Relaxed surfaces of Y2FH3 (Pn-3m)

Miller indices refer to the conventional cell with roughly a = 5.3 Å. A slab's termination, or an adsorbate's site, needn't be the most stable one. Unless it was free, the lattice is the bulk crystal's, which may come from another functional.

A (111) slab (8 F, 24 H and 16 Y atoms), relaxed in r2SCAN:
48
Lattice="7.4934 0 0 3.7467 6.4895 0 0 0 26.0071" pbc="T T F"
F 0 0 7.472
H 5.663 3.269 7.606
H 9.324 3.269 7.606
H 7.493 6.44 7.606
Y 7.493 4.326 8.537
Y 1.812 1.046 8.565
Y 5.681 1.046 8.565
Y 3.747 4.397 8.565
F 3.747 2.163 8.996
H 7.493 2.168 9.175
H 5.624 5.405 9.175
H 9.363 5.405 9.175
H 1.885 1.088 10.738
H 5.608 1.088 10.738
H 3.747 4.313 10.738
F 7.493 4.326 10.825
Y 3.747 2.163 11.402
Y 7.493 2.13 11.452
Y 5.591 5.424 11.452
Y 9.395 5.424 11.452
F 0 0 12.311
H 5.621 3.245 12.264
H 9.366 3.245 12.264
H 7.493 6.489 12.264
F 3.747 2.163 13.696
H 7.493 2.164 13.743
H 5.621 5.407 13.743
H 9.366 5.407 13.743
Y 0 0 14.605
Y 3.747 0.033 14.555
Y 1.902 3.228 14.555
Y 5.591 3.228 14.555
F 7.493 4.326 15.182
H 1.862 1.075 15.269
H 5.632 1.075 15.269
H 3.747 4.34 15.269
H 5.624 3.247 16.832
H 9.363 3.247 16.832
H 7.493 6.485 16.832
F 0 0 17.011
Y 1.935 1.117 17.443
Y 5.559 1.117 17.443
Y 3.747 4.256 17.443
Y 7.493 4.326 17.47
H 7.493 2.212 18.401
H 5.663 5.383 18.401
H 9.324 5.383 18.401
F 3.747 2.163 18.535

A (221) slab (12 F, 36 H and 24 Y atoms), relaxed in r2SCAN with the first 28 atoms held:
72
Lattice="7.4934 0 0 3.7467 11.2401 0 0 0 25.8973" pbc="T T F"
H 1.873 4.996 11.182
H 5.62 4.996 11.182
H 3.747 10.616 11.182
F 7.493 10.616 11.182
Y 1.873 0.624 11.624
Y 5.62 0.624 11.624
H 3.747 1.873 12.066
F 7.493 1.873 12.066
H 5.62 7.493 12.066
H 9.367 7.493 12.066
Y 3.747 8.742 12.507
Y 7.493 8.742 12.507
F 3.747 4.371 12.949
H 7.493 4.371 12.949
H 5.62 9.991 12.949
H 9.367 9.991 12.949
Y 1.873 5.62 13.39
Y 5.62 5.62 13.39
H 1.873 1.249 13.832
H 5.62 1.249 13.832
H 3.747 6.869 13.832
F 7.493 6.869 13.832
Y 3.747 2.498 14.273
Y 7.493 2.498 14.273
H 1.873 3.747 14.715
H 5.62 3.747 14.715
F 3.747 9.367 14.715
H 7.493 9.367 14.715
F 7.493 0.586 7.467
H 3.747 0.498 7.585
F 3.747 3.063 8.208
Y 1.878 1.752 8.334
Y 5.615 1.752 8.334
H 7.493 3.011 8.509
H 5.646 8.734 8.471
H 9.341 8.734 8.471
Y 7.493 9.995 9.033
Y 3.747 10.081 9.09
F 7.493 5.753 9.179
H 3.747 5.691 9.414
H 5.617 11.169 9.436
H 9.37 11.169 9.436
Y 5.673 6.876 10.003
Y 9.314 6.876 10.003
F 3.747 8.105 10.192
H 1.883 2.578 10.309
H 5.61 2.578 10.309
H 7.493 8.148 10.322
Y 3.747 3.765 10.659
Y 7.493 3.808 10.696
Y 5.596 10.612 15.178
Y 9.391 10.612 15.178
F 3.747 0.569 15.619
H 7.493 0.589 15.595
H 5.638 6.265 15.573
H 9.349 6.265 15.573
Y 3.747 7.403 15.911
Y 7.493 7.504 15.988
H 3.747 3.215 16.438
H 5.598 8.645 16.468
H 9.389 8.645 16.468
F 7.493 3.243 16.561
Y 1.951 4.42 16.775
Y 5.542 4.42 16.775
H 1.908 0.14 17.447
H 5.586 0.14 17.447
H 7.493 5.704 17.433
Y 7.493 1.288 17.598
Y 3.747 1.486 17.646
F 3.747 5.758 17.554
H 1.876 2.613 18.307
H 5.617 2.613 18.307
